Relaxed structures from a DFT study of these cases:
- solid Ga(C6H15N)Br3 (C6H15N has SMILES CCN(CC)CC); molecular crystal, 4 formula units per primitive cell, hypothetical packing copied from the Al analogue, an ordered model of a disordered crystal
- gaseous Ga(C6H15N)Br3 (C6H15N has SMILES CCN(CC)CC); 4 formula units per primitive cell, hypothetical packing copied from the Al analogue, an ordered model of a disordered crystal

They can include metastable forms, forms that only their symmetry keeps from distorting, and reference structures, such as a clean host or a free molecule. Many lattices were held, and may come from another functional.

The crystal (Ga(C6H15N)Br3), relaxed in rev-vdW-DF2 with the lattice free:
{"group": "Pna2_1", "cell": {"a": 13.287, "b": 7.433, "c": 11.993}, "sites": [["Br", "4a", 0.0135, 0.7191, 0.2887], ["Br", "4a", 0.2256, 0.9983, 0.7348], ["Br", "4a", 0.2384, 0.4319, 0.9115], ["C", "4a", 0.0037, 0.7984, 0.901], ["C", "4a", 0.0073, 0.9416, 0.9914], ["C", "4a", 0.0186, 0.2919, 0.1039], ["C", "4a", 0.104, 0.1562, 0.105], ["C", "4a", 0.1879, 0.8918, 0.0243], ["C", "4a", 0.2084, 0.4642, 0.5534], ["Ga", "4a", 0.1401, 0.1815, 0.8631], ["H", "4a", 0.0116, 0.1164, 0.5737], ["H", "4a", 0.0186, 0.3745, 0.0277], ["H", "4a", 0.0291, 0.3839, 0.1749], ["H", "4a", 0.032, 0.8491, 0.8206], ["H", "4a", 0.0466, 0.6765, 0.9223], ["H", "4a", 0.048, 0.9527, 0.4729], ["H", "4a", 0.0559, 0.7711, 0.6129], ["H", "4a", 0.0754, 0.2414, 0.3884], ["H", "4a", 0.0993, 0.068, 0.1791], ["H", "4a", 0.1568, 0.3485, 0.5597], ["H", "4a", 0.1597, 0.8043, 0.092], ["H", "4a", 0.1764, 0.2273, 0.1084], ["H", "4a", 0.1786, 0.5551, 0.4887], ["H", "4a", 0.1922, 0.8103, 0.9481], ["H", "4a", 0.2063, 0.5335, 0.6344], ["N", "4a", 0.1081, 0.0332, 0.0048]]}

A free molecule (3 Br, 6 C, 1 Ga, 15 H and 1 N atoms), relaxed in rev-vdW-DF2:
26
pbc="F F F"
H 1.268 -1.487 -2.885
H 1.322 0.232 -2.453
H 2.322 -0.949 -1.564
H -2.416 -1.649 -0.427
H -2.78 0.093 -0.283
H -3.166 -1.011 1.049
H 0.934 1.844 1.883
H 0.63 0.383 2.863
H 2.291 0.871 2.477
H -0.758 -1.019 -1.682
H 0.263 -2.056 -0.65
H -1.207 0.209 1.715
H -0.721 -1.481 1.416
H 1.574 -1.071 1.048
H 2.069 0.38 0.135
Br 1.592 2.935 -1.053
Br -1.603 1.504 -2.726
Br -1.763 2.89 0.895
C 1.346 -0.787 -2.04
C -2.428 -0.794 0.262
C 1.267 0.816 2.079
C 0.175 -1.052 -1.106
C -1.085 -0.553 0.936
C 1.305 -0.024 0.811
N 0.018 -0.075 0.029
Ga -0.448 1.85 -0.728
